Relaxed point defects in Zn5Te4Se (I-4)

Each is one defect in a periodic cell, named by the atoms that it adds and removes. Nearby atoms may have rearranged, and its site needn't be the most stable one. Unless it was free, the lattice is the bulk crystal's, which may come from another functional.

One Se vacancy (Se5Te24Zn30), relaxed in r2SCAN+rVV10:
59
Lattice="4.7361 4.7361 8.9898 -4.7361 -4.7361 8.9898 9.4722 -9.4722 17.9797" pbc="T T T"
Zn 1.808 -0.881 4.547
Zn -0.925 -1.756 7.436
Zn 2.922 -3.806 7.565
Se 4.73 -4.729 8.979
Te 0.979 -2.724 8.982
Te 2.896 1.165 9.027
Zn 3.906 3.546 10.111
Zn -0.036 -4.616 10.503
Zn 1.863 -0.774 10.543
Te 5.618 2.093 11.818
Te 1.901 -5.675 11.947
Te -2.097 -3.748 11.869
Te 3.795 -1.891 11.956
Zn -1.018 -1.789 13.321
Zn 4.769 0.112 13.341
Zn 2.953 -3.848 13.519
Zn 6.582 -5.72 13.633
Te 0.902 -2.862 14.878
Te 6.64 -0.885 14.926
Te 2.844 1.034 14.893
Te -0.961 -6.615 14.978
Se 4.746 -4.736 14.973
Zn 2.241 -1.103 16.161
Zn 5.686 -2.902 16.345
Zn 3.883 -6.578 16.378
Zn -0.009 -4.717 16.536
Zn 7.996 -8.73 17.068
Te 5.73 -7.582 18.001
Te 1.964 -5.703 17.974
Te 7.545 -3.799 17.962
Te 3.844 -1.9 17.983
Zn 9.946 -8.069 19.128
Zn 0.918 -7.673 19.394
Zn 8.56 -1.82 19.364
Zn 4.706 -9.495 19.489
Zn 6.519 -5.635 19.594
Zn 2.882 -3.807 19.565
Te 6.678 -10.4 20.954
Te 2.798 -8.56 21.018
Te 8.523 -6.669 20.966
Se 4.704 -4.701 20.977
Te 10.417 -2.825 20.967
Zn 3.826 -6.545 22.372
Zn 5.637 -2.9 22.394
Zn 9.545 -4.759 22.51
Zn 7.627 -8.544 22.569
Se 9.465 -9.453 23.969
Te 5.657 -7.55 23.983
Te 7.559 -3.804 23.958
Te 3.779 -11.544 24.094
Te 11.493 -5.612 24.097
Zn 4.744 -9.518 25.448
Zn 10.415 -7.655 25.36
Zn 6.551 -5.651 25.565
Te 6.548 -10.602 27.001
Te 8.506 -6.715 26.961
Zn 7.593 -8.657 28.506
Se 9.453 -9.467 29.924
Zn 10.313 -7.638 31.336
